Relaxed surfaces of KNaMg2F4H2 (Cmmm)

Miller indices refer to the conventional cell with roughly a = 7.9 Å, b = 7.6 Å, c = 4.0 Å. A slab's termination, or an adsorbate's site, needn't be the most stable one. Unless it was free, the lattice is the bulk crystal's, which may come from another functional.

A (010) slab (12 F, 6 H, 3 K, 6 Mg and 3 Na atoms), relaxed in r2SCAN+rVV10 with the first 10 atoms held:
30
Lattice="3.9533 0 0 0 7.9289 0 0 0 25.243" pbc="T T F"
Na 0 0 11.56
H 1.977 2.15 11.56
K 0 3.964 11.56
H 1.977 5.779 11.56
F 1.977 0 13.215
F 0 1.982 13.449
Mg 1.977 1.982 13.449
F 0 5.947 13.449
Mg 1.977 5.947 13.449
F 1.977 3.964 13.683
K 0 0 7.684
H 1.977 1.974 7.68
H 1.977 5.955 7.68
Na 0 3.964 8.12
F 1.977 3.964 9.542
Mg 1.977 1.972 9.633
Mg 1.977 5.957 9.633
F 0 1.985 9.661
F 0 5.944 9.661
F 1.977 0 9.828
H 1.977 1.827 15.329
H 1.977 6.102 15.329
K 0 0 15.379
Na 0 3.964 15.511
F 1.977 3.964 17.089
Mg 1.977 1.973 17.154
Mg 1.977 5.956 17.154
F 0 2.051 17.278
F 0 5.877 17.278
F 1.977 0 17.412

A (100) slab (12 F, 6 H, 3 K, 6 Mg and 3 Na atoms), relaxed in r2SCAN+rVV10:
30
Lattice="3.9533 0 0 0 7.5592 0 0 0 27.4534" pbc="T T F"
H 1.977 3.259 7.538
F 0 0.974 7.939
Mg 1.977 1.552 7.988
K 0 4.289 9.325
F 1.977 6.18 9.794
F 1.977 1.521 9.864
Na 0 0.091 10.176
H 1.977 3.904 11.338
Mg 1.977 5.763 11.729
F 0 2.012 11.784
Mg 1.977 2.068 11.766
F 0 5.791 11.755
H 1.977 0.125 12.047
K 0 0.111 13.727
F 1.977 2.418 13.727
Na 0 3.913 13.727
F 1.977 5.423 13.727
H 1.977 0.125 15.407
F 0 2.012 15.67
Mg 1.977 2.068 15.688
F 0 5.791 15.698
Mg 1.977 5.763 15.724
H 1.977 3.904 16.115
Na 0 0.091 17.278
F 1.977 1.521 17.589
F 1.977 6.18 17.66
K 0 4.289 18.128
F 0 0.974 19.515
Mg 1.977 1.552 19.466
H 1.977 3.259 19.915

A (001) slab (12 F, 6 H, 3 K, 6 Mg and 3 Na atoms), relaxed in r2SCAN+rVV10 with the first 10 atoms held:
30
Lattice="5.4775 0 0 -0.2613 5.4712 0 0 0 25.4433" pbc="T T F"
K 0 0 11.733
F 2.739 0 11.733
F -0.131 2.736 11.733
Na 2.608 2.736 11.733
Mg 2.739 0 13.71
H 4.164 1.252 13.71
F 1.465 1.537 13.71
Mg -0.131 2.736 13.71
F 3.751 3.934 13.71
H 1.052 4.219 13.71
K 0 0 7.683
F 2.739 0 7.781
F -0.131 2.736 7.781
Na 2.608 2.736 8.187
Mg 2.739 0 9.742
H 4.157 1.259 9.742
Mg -0.131 2.736 9.742
H 1.059 4.212 9.742
F 1.468 1.54 9.805
F 3.748 3.931 9.805
K 0 0 15.738
F 2.739 0 15.686
F -0.131 2.736 15.686
Na 2.608 2.736 15.698
F 1.431 1.501 17.523
F 3.785 3.971 17.523
Mg 2.739 0 17.639
Mg -0.131 2.736 17.639
H 4.153 1.263 17.975
H 1.064 4.208 17.975

A (110) slab (12 F, 6 H, 3 K, 6 Mg and 3 Na atoms), relaxed in r2SCAN+rVV10 with the first 12 atoms held:
30
Lattice="3.9533 0 0 0 5.4775 0 0 0 31.6885" pbc="T T F"
H 1.977 1.575 12.966
F 1.977 4.273 13.251
F 0 0.392 14.45
Mg 1.977 0.392 14.45
Na 0 3.131 14.45
F 1.977 1.988 15.648
H 1.977 4.687 15.933
K 0 0.523 17.185
F 0 3.261 17.185
Mg 1.977 3.261 17.185
H 1.977 1.836 18.437
F 1.977 4.535 18.722
F 1.977 3.865 8.101
F 0 0.4 8.813
Na 0 2.884 8.854
Mg 1.977 0.027 9.051
F 1.977 1.737 10.103
H 1.977 4.538 10.607
K 0 0.29 11.742
F 0 3.001 11.695
Mg 1.977 3.001 11.69
Na 0 3.27 19.759
F 0 0.642 19.928
Mg 1.977 0.666 19.948
F 1.977 2.416 20.861
H 1.977 5.369 21.711
F 0 3.712 22.151
Mg 1.977 3.635 22.342
K 0 1.069 22.972
H 1.977 2.624 23.843
